Relaxed structures from a DFT study of NiAl (Pm-3m); in hydrostatic tension

They can include metastable forms, forms that only their symmetry keeps from distorting, and reference structures, such as a clean host or a free molecule. Many lattices were held, and may come from another functional.

The crystal (NiAl), relaxed in r2SCAN with its hydrostatic tensile strain held at 0.8%:
{"group": "Pm-3m", "cell": {"a": 2.883}, "sites": [["Al", "1b", 0.5, 0.5, 0.5], ["Ni", "1a", 0, 0, 0]]}

The crystal (NiAl), relaxed in r2SCAN with its hydrostatic tensile strain held at 2%:
{"group": "Pm-3m", "cell": {"a": 2.918}, "sites": [["Al", "1b", 0.5, 0.5, 0.5], ["Ni", "1a", 0, 0, 0]]}

The crystal (NiAl), relaxed in r2SCAN with its hydrostatic tensile strain held at 4%:
{"group": "Pm-3m", "cell": {"a": 2.975}, "sites": [["Al", "1b", 0.5, 0.5, 0.5], ["Ni", "1a", 0, 0, 0]]}

The crystal (NiAl), relaxed in r2SCAN with its hydrostatic tensile strain held at 6%:
{"group": "Pm-3m", "cell": {"a": 3.032}, "sites": [["Al", "1b", 0.5, 0.5, 0.5], ["Ni", "1a", 0, 0, 0]]}

The crystal (NiAl), relaxed in r2SCAN with its hydrostatic tensile strain held at 8%:
{"group": "Pm-3m", "cell": {"a": 3.089}, "sites": [["Al", "1b", 0.5, 0.5, 0.5], ["Ni", "1a", 0, 0, 0]]}

The crystal (NiAl), relaxed in r2SCAN with its hydrostatic tensile strain held at 10%:
{"group": "Pm-3m", "cell": {"a": 3.146}, "sites": [["Al", "1b", 0.5, 0.5, 0.5], ["Ni", "1a", 0, 0, 0]]}

The crystal (NiAl), relaxed in r2SCAN with its hydrostatic tensile strain held at 12%:
{"group": "Pm-3m", "cell": {"a": 3.204}, "sites": [["Al", "1b", 0.5, 0.5, 0.5], ["Ni", "1a", 0, 0, 0]]}

The crystal (NiAl), relaxed in r2SCAN with its hydrostatic tensile strain held at 14%:
{"group": "Pm-3m", "cell": {"a": 3.261}, "sites": [["Al", "1b", 0.5, 0.5, 0.5], ["Ni", "1a", 0, 0, 0]]}

The crystal (NiAl), relaxed in r2SCAN with its hydrostatic tensile strain held at 16%:
{"group": "Pm-3m", "cell": {"a": 3.318}, "sites": [["Al", "1b", 0.5, 0.5, 0.5], ["Ni", "1a", 0, 0, 0]]}

The crystal (NiAl), relaxed in r2SCAN with its hydrostatic tensile strain held at 18%:
{"group": "Pm-3m", "cell": {"a": 3.375}, "sites": [["Al", "1b", 0.5, 0.5, 0.5], ["Ni", "1a", 0, 0, 0]]}

The crystal (NiAl), relaxed in r2SCAN with its hydrostatic tensile strain held at 20%:
{"group": "Pm-3m", "cell": {"a": 3.433}, "sites": [["Al", "1b", 0.5, 0.5, 0.5], ["Ni", "1a", 0, 0, 0]]}

The crystal (NiAl), relaxed in PBEsol with its hydrostatic tensile strain held at 0.8%:
{"group": "Pm-3m", "cell": {"a": 2.887}, "sites": [["Al", "1b", 0.5, 0.5, 0.5], ["Ni", "1a", 0, 0, 0]]}

The crystal (NiAl), relaxed in PBEsol with its hydrostatic tensile strain held at 2%:
{"group": "Pm-3m", "cell": {"a": 2.922}, "sites": [["Al", "1b", 0.5, 0.5, 0.5], ["Ni", "1a", 0, 0, 0]]}

The crystal (NiAl), relaxed in PBEsol with its hydrostatic tensile strain held at 4%:
{"group": "Pm-3m", "cell": {"a": 2.979}, "sites": [["Al", "1b", 0.5, 0.5, 0.5], ["Ni", "1a", 0, 0, 0]]}

The crystal (NiAl), relaxed in PBEsol with its hydrostatic tensile strain held at 6%:
{"group": "Pm-3m", "cell": {"a": 3.036}, "sites": [["Al", "1b", 0.5, 0.5, 0.5], ["Ni", "1a", 0, 0, 0]]}

The crystal (NiAl), relaxed in PBEsol with its hydrostatic tensile strain held at 8%:
{"group": "Pm-3m", "cell": {"a": 3.093}, "sites": [["Al", "1b", 0.5, 0.5, 0.5], ["Ni", "1a", 0, 0, 0]]}

The crystal (NiAl), relaxed in PBEsol with its hydrostatic tensile strain held at 10%:
{"group": "Pm-3m", "cell": {"a": 3.151}, "sites": [["Al", "1b", 0.5, 0.5, 0.5], ["Ni", "1a", 0, 0, 0]]}

The crystal (NiAl), relaxed in PBEsol with its hydrostatic tensile strain held at 12%:
{"group": "Pm-3m", "cell": {"a": 3.208}, "sites": [["Al", "1b", 0.5, 0.5, 0.5], ["Ni", "1a", 0, 0, 0]]}

The crystal (NiAl), relaxed in PBEsol with its hydrostatic tensile strain held at 14%:
{"group": "Pm-3m", "cell": {"a": 3.265}, "sites": [["Al", "1b", 0.5, 0.5, 0.5], ["Ni", "1a", 0, 0, 0]]}

The crystal (NiAl), relaxed in PBEsol with its hydrostatic tensile strain held at 16%:
{"group": "Pm-3m", "cell": {"a": 3.323}, "sites": [["Al", "1b", 0.5, 0.5, 0.5], ["Ni", "1a", 0, 0, 0]]}

The crystal (NiAl), relaxed in PBEsol with its hydrostatic tensile strain held at 18%:
{"group": "Pm-3m", "cell": {"a": 3.38}, "sites": [["Al", "1b", 0.5, 0.5, 0.5], ["Ni", "1a", 0, 0, 0]]}

The crystal (NiAl), relaxed in PBEsol with its hydrostatic tensile strain held at 20%:
{"group": "Pm-3m", "cell": {"a": 3.437}, "sites": [["Al", "1b", 0.5, 0.5, 0.5], ["Ni", "1a", 0, 0, 0]]}

The crystal (NiAl), relaxed in RPBE with its hydrostatic tensile strain held at 0.8%:
{"group": "Pm-3m", "cell": {"a": 2.939}, "sites": [["Al", "1b", 0.5, 0.5, 0.5], ["Ni", "1a", 0, 0, 0]]}

The crystal (NiAl), relaxed in RPBE with its hydrostatic tensile strain held at 2%:
{"group": "Pm-3m", "cell": {"a": 2.974}, "sites": [["Al", "1b", 0.5, 0.5, 0.5], ["Ni", "1a", 0, 0, 0]]}

The crystal (NiAl), relaxed in RPBE with its hydrostatic tensile strain held at 4%:
{"group": "Pm-3m", "cell": {"a": 3.032}, "sites": [["Al", "1b", 0.5, 0.5, 0.5], ["Ni", "1a", 0, 0, 0]]}

The crystal (NiAl), relaxed in RPBE with its hydrostatic tensile strain held at 6%:
{"group": "Pm-3m", "cell": {"a": 3.091}, "sites": [["Al", "1b", 0.5, 0.5, 0.5], ["Ni", "1a", 0, 0, 0]]}

The crystal (NiAl), relaxed in RPBE with its hydrostatic tensile strain held at 8%:
{"group": "Pm-3m", "cell": {"a": 3.149}, "sites": [["Al", "1b", 0.5, 0.5, 0.5], ["Ni", "1a", 0, 0, 0]]}

The crystal (NiAl), relaxed in RPBE with its hydrostatic tensile strain held at 10%:
{"group": "Pm-3m", "cell": {"a": 3.207}, "sites": [["Al", "1b", 0.5, 0.5, 0.5], ["Ni", "1a", 0, 0, 0]]}

The crystal (NiAl), relaxed in RPBE with its hydrostatic tensile strain held at 12%:
{"group": "Pm-3m", "cell": {"a": 3.266}, "sites": [["Al", "1b", 0.5, 0.5, 0.5], ["Ni", "1a", 0, 0, 0]]}

The crystal (NiAl), relaxed in RPBE with its hydrostatic tensile strain held at 14%:
{"group": "Pm-3m", "cell": {"a": 3.324}, "sites": [["Al", "1b", 0.5, 0.5, 0.5], ["Ni", "1a", 0, 0, 0]]}

The crystal (NiAl), relaxed in RPBE with its hydrostatic tensile strain held at 16%:
{"group": "Pm-3m", "cell": {"a": 3.382}, "sites": [["Al", "1b", 0.5, 0.5, 0.5], ["Ni", "1a", 0, 0, 0]]}

The crystal (NiAl), relaxed in RPBE with its hydrostatic tensile strain held at 18%:
{"group": "Pm-3m", "cell": {"a": 3.441}, "sites": [["Al", "1b", 0.5, 0.5, 0.5], ["Ni", "1a", 0, 0, 0]]}

The crystal (NiAl), relaxed in RPBE with its hydrostatic tensile strain held at 20%:
{"group": "Pm-3m", "cell": {"a": 3.499}, "sites": [["Al", "1b", 0.5, 0.5, 0.5], ["Ni", "1a", 0, 0, 0]]}
